Relaxed surfaces of SrP3 (C2/m)

Miller indices refer to the conventional cell with roughly a = 9.2 Å, b = 7.3 Å, c = 5.7 Å, beta = 113.5°. A slab's termination, or an adsorbate's site, needn't be the most stable one. Unless it was free, the lattice is the bulk crystal's, which may come from another functional.

A (001) slab (18 P and 6 Sr atoms), relaxed in r2SCAN+rVV10:
24
Lattice="5.8639 0 0 -1.3147 5.7146 0 0 0 29.5672" pbc="T T F"
Sr 0.969 3.897 7.982
P 3.637 1.773 8.524
P 1.577 1.062 8.56
P 3.867 3.939 8.56
P 4.461 1.117 10.51
P 0.67 1.844 10.464
P 2.902 4.648 10.464
Sr -0.097 4.745 11.44
Sr 2.753 2.477 12.911
P 5.378 0.387 13.787
P -0.228 2.561 13.843
P 2.002 5.363 13.843
P 2.42 0.452 15.724
P 4.651 3.255 15.724
P -0.955 5.428 15.781
Sr 1.67 3.339 16.657
Sr 4.519 1.07 18.127
P 1.521 1.168 19.103
P 3.752 3.971 19.103
P -0.038 4.698 19.057
P 0.555 1.876 21.007
P 0.786 4.042 21.043
P 2.845 4.753 21.007
Sr 3.454 1.919 21.586

A (22-1) slab (24 P and 8 Sr atoms), relaxed in r2SCAN+rVV10:
32
Lattice="5.8639 0 0 -2.2113 10.8646 0 0 0 24.836" pbc="T T F"
P 2.489 4.307 7.921
P -0.477 6.361 8.147
P 3.695 0.837 8.196
P 4.593 4.369 8.181
Sr 3.162 8.938 8.235
Sr 0.775 1.774 8.376
P 0.323 9.885 8.432
P 1.634 6.172 8.802
P 0.478 9.189 10.544
Sr 3.569 2.693 10.831
P 5.708 0.248 10.966
P 0.68 3.701 11.013
P 1.735 5.635 10.958
Sr -1.155 6.537 11.178
P 2.591 9.082 11.167
P 1.9 0.069 11.71
P 0.886 3.069 13.127
P 3.848 4.921 13.669
Sr 1.73 7.466 13.658
P -0.106 10.302 13.823
P 2.942 2.89 13.87
P -1.16 8.368 13.878
Sr 5.081 0.445 14.005
P 0.097 4.813 14.292
P -1.059 7.831 16.034
P 0.252 4.117 16.404
Sr 2.011 1.364 16.461
P 4.955 2.301 16.64
Sr 3.277 5.064 16.601
P 1.052 7.642 16.689
P 1.846 9.633 16.655
P -1.914 9.696 16.915

A (111) slab (24 P and 8 Sr atoms), relaxed in r2SCAN+rVV10:
32
Lattice="5.8639 0 0 2.7862 8.8354 0 0 0 27.5479" pbc="T T F"
P 4.378 7.141 7.7
P 7.18 4.238 7.935
P 6.456 7.663 8.069
Sr 1.075 1.112 8.703
Sr 4.201 4.022 8.69
P 7.295 5.938 9.272
P 3.955 0.589 9.381
P 3.485 6.723 9.697
P 6.122 2.918 11.094
P 2.921 0.153 11.307
P 2.344 3.559 11.459
Sr 5.547 5.759 12.006
Sr 2.708 8.455 12.132
P 3.158 1.855 12.685
P 2.559 5.265 12.826
P 5.237 2.449 13.084
P 4.758 7.504 14.464
P 1.572 4.687 14.722
P 6.838 8.098 14.863
Sr 1.423 1.498 15.416
Sr 4.448 4.193 15.542
P 7.651 6.394 16.089
P 4.288 0.964 16.241
P 3.873 7.034 16.454
P 6.51 3.229 17.851
P 3.254 0.528 18.167
P 2.7 4.015 18.276
Sr 0.27 0.006 18.844
Sr 5.794 5.931 18.858
P 3.539 2.29 19.479
P 2.815 5.715 19.613
P 5.618 2.812 19.847

A (021) slab (24 P and 8 Sr atoms), relaxed in r2SCAN+rVV10:
32
Lattice="6.7958 0 0 -3.1517 8.6172 0 0 0 26.2398" pbc="T T F"
P 5.157 4.251 7.97
P 1.142 2.135 8.075
P -0.623 6.222 8.22
Sr 5.185 0.249 8.301
Sr 2.083 4.825 9.064
P -2.339 7.156 9.195
P -0.572 2.845 9.281
P 2.572 1.466 9.58
P -1.759 8.593 10.74
P 1.485 7.215 11.034
Sr -1.331 5.116 11.135
P 3.089 2.928 11.159
Sr 5.597 1.321 12.108
P 1.188 3.546 12.132
P -0.308 7.802 12.188
P 2.936 6.513 12.536
P 1.763 4.976 13.704
Sr 2.254 1.55 14.132
P 5.007 3.687 14.051
P 3.511 7.942 14.108
Sr -0.766 6.372 15.105
P 1.61 8.56 15.081
P 3.214 4.273 15.205
P -0.338 2.896 15.5
P 5.279 1.405 16.66
P 1.627 0.026 16.959
P 0.242 4.333 17.045
Sr 2.616 6.663 17.176
Sr 2.666 2.622 17.939
P -1.474 5.267 18.02
P -0.087 0.737 18.165
P -0.457 7.237 18.27

A (100) slab (18 P and 6 Sr atoms), relaxed in r2SCAN+rVV10:
24
Lattice="5.6986 0 0 0 7.3043 0 0 0 27.845" pbc="T T F"
P 4.179 0 7.997
P 5.22 1.819 8.744
P 5.22 5.485 8.744
Sr 2.384 3.652 8.885
Sr 1.415 0 10.351
P 4.138 1.856 10.643
P 4.138 5.448 10.643
P 1.109 3.652 11.912
P 4.586 3.652 11.855
P 1.527 1.776 13
P 1.527 5.528 13
Sr 4.276 0 13.161
Sr 3.236 3.652 14.684
P 0.287 1.876 14.845
P 0.287 5.428 14.845
P 0.705 0 15.933
P 2.926 0 15.99
P 3.374 1.796 17.202
P 3.374 5.508 17.202
Sr 0.399 3.652 17.494
Sr 5.129 0 18.96
P 2.293 1.833 19.101
P 2.293 5.471 19.101
P 3.334 3.652 19.848

A (21-1) slab (36 P and 12 Sr atoms), relaxed in r2SCAN+rVV10:
48
Lattice="9.2643 0 0 4.4855 10.4185 0 0 0 26.5129" pbc="T T F"
Sr 8.414 6.364 7.942
P 7.968 1.475 8.352
P 5.562 6.735 8.51
P 9.293 3.095 8.754
P 11.477 8.576 8.786
P 13.185 9.938 8.805
P 6.218 4.725 8.962
Sr 4.918 1.965 9.462
Sr 3.138 5.735 9.814
P 1.736 2.939 10.144
P 10.22 9.461 10.342
P 8.439 8.165 10.389
P 2.354 0.862 10.624
P 7.507 4.676 10.784
P 9.227 6.097 10.758
Sr 5.431 8.564 11.044
Sr 8.455 1.751 11.514
P 11.384 9.523 12.239
P 4.452 4.253 12.323
P 6.156 5.633 12.272
P 12.131 7.466 12.425
P 3.547 0.875 12.467
P 5.294 2.211 12.46
Sr 10.664 4.766 13.16
Sr 8.844 8.294 13.353
P 2.212 1.766 14.046
P 0.465 0.431 14.053
P 7.378 5.594 14.088
P 4.089 7.427 14.241
P 5.793 8.807 14.19
P 8.125 3.537 14.274
Sr 6.568 0.89 14.999
Sr 4.814 4.496 15.469
P 12.002 8.384 15.729
P 10.282 6.963 15.755
P 3.405 1.78 15.889
P 11.07 4.895 16.124
P 9.289 3.599 16.171
P 8.508 10.121 16.369
Sr 7.106 7.325 16.699
Sr 0.841 0.677 17.051
P 4.027 8.335 17.551
P 6.324 3.122 17.708
P 8.032 4.484 17.727
P 10.216 9.965 17.759
P 4.682 6.325 18.003
P 7.055 1.167 18.16
Sr 11.095 6.696 18.571

A (21-1) slab (54 P and 18 Sr atoms), relaxed in r2SCAN+rVV10:
72
Lattice="9.2643 0 0 4.4855 10.4185 0 0 0 31.9645" pbc="T T F"
Sr 8.403 6.428 7.952
P 7.998 1.472 8.32
P 5.559 6.746 8.545
P 9.315 3.091 8.732
P 11.453 8.601 8.791
P 13.181 9.936 8.834
P 6.233 4.734 8.96
Sr 4.934 1.967 9.456
Sr 3.115 5.756 9.786
P 1.756 2.943 10.12
P 8.44 8.188 10.405
P 10.227 9.47 10.381
P 2.368 0.867 10.63
P 7.536 4.683 10.777
P 9.243 6.112 10.75
Sr 5.429 8.576 11.082
Sr 8.47 1.737 11.464
P 4.447 4.297 12.237
P 6.182 5.651 12.265
P 11.405 9.526 12.268
P 3.555 0.902 12.471
P 5.289 2.254 12.463
P 12.139 7.457 12.481
Sr 10.65 4.776 13.158
Sr 8.859 8.302 13.355
P 0.467 0.437 14.012
P 2.194 1.79 14.034
P 7.401 5.624 14.093
P 5.781 8.813 14.243
P 8.121 3.537 14.299
P 4.091 7.418 14.293
Sr 6.635 0.87 14.939
Sr 4.893 4.404 15.221
P 10.239 6.928 15.793
P 11.959 8.303 15.825
P 3.415 1.744 15.863
P 9.313 3.51 16.14
P 8.593 10.069 16.101
P 11.033 4.885 16.171
Sr 7.115 7.409 16.744
Sr 0.887 0.524 17.025
P 6.227 3 17.721
P 7.917 4.396 17.672
P 3.887 8.277 17.665
P 4.607 6.189 17.871
P 9.814 10.023 17.93
P 7.056 0.958 17.953
Sr 3.149 3.511 18.609
Sr 10.622 7.037 18.807
P 3.967 0.493 19.493
P 9.133 4.356 19.484
P 6.719 9.559 19.502
P 9.867 2.287 19.697
P 5.826 6.162 19.7
P 7.561 7.516 19.727
Sr 12.803 10.076 20.5
Sr 6.579 3.238 20.883
P 2.765 5.701 21.214
P 4.472 7.13 21.188
P 5.155 0.527 21.334
P 1.781 2.343 21.584
P 3.568 3.625 21.559
P 10.252 8.87 21.844
Sr 8.893 6.057 22.179
Sr 7.074 9.846 22.508
P 5.775 7.079 23.005
P 8.091 1.877 23.13
P 9.82 3.212 23.174
P 11.957 8.723 23.232
P 6.449 5.067 23.419
P 13.274 10.341 23.645
Sr 3.605 5.385 24.013

A (20-1) slab (18 P and 6 Sr atoms), relaxed in r2SCAN+rVV10 with the first 8 atoms held:
24
Lattice="6.7958 0 0 -2.8705 6.1599 0 0 0 26.9385" pbc="T T F"
P -0.711 4.784 11.89
Sr 5.201 1.016 12.665
Sr 1.876 3.135 12.906
P -1.878 5.527 13.681
P 2.435 0.658 14.712
P 4.358 3.675 14.712
P -0.538 2.552 15.049
P 1.385 5.57 15.049
P 2.749 2.579 7.591
Sr -1.401 5.223 8.544
Sr 4.976 1.16 8.919
P 1.54 3.349 9.194
P 0.806 1.632 10.462
P 2.786 4.74 10.462
P 2.672 0.477 10.863
P 4.621 3.536 10.863
P 5.699 0.699 16.046
Sr 1.928 3.102 16.998
Sr -1.214 5.104 17.112
P 4.514 1.454 17.782
P -0.724 2.487 18.864
P 1.365 5.766 18.864
P 0.559 0.885 19.462
P 3.359 5.279 19.462

A (310) slab (24 P and 8 Sr atoms), relaxed in r2SCAN+rVV10:
32
Lattice="5.6986 0 0 1.8142 11.7388 0 0 0 25.9572" pbc="T T F"
Sr 1.635 10.15 7.751
P 5.837 5.504 7.925
P 5.336 7.537 8.139
P 4.484 11.296 8.175
P 5.493 4.001 9.399
Sr 2.539 2.048 10.048
P 4.273 8.087 9.958
P 4.56 10.28 10.092
Sr 1.545 6.438 10.448
P 6.799 10.323 10.574
P 5.408 0.711 10.795
P 4.182 4.623 11.086
P 1.595 8.961 12.175
P 4.175 1.266 12.563
P 4.571 3.392 12.88
Sr 4.263 7.214 12.967
Sr 3.25 11.342 12.99
P 1.127 3.426 13.077
P 1.524 5.552 13.394
P 5.918 9.595 13.782
P 1.516 2.195 14.871
P 5.989 6.107 15.162
P 6.412 8.233 15.383
Sr 4.154 0.379 15.509
Sr 3.16 4.77 15.909
P 2.952 8.277 15.865
P 3.24 10.47 15.999
P 5.904 2.816 16.558
P 3.029 7.261 17.782
P 2.177 11.019 17.819
P 5.56 1.313 18.032
Sr 5.877 8.406 18.207
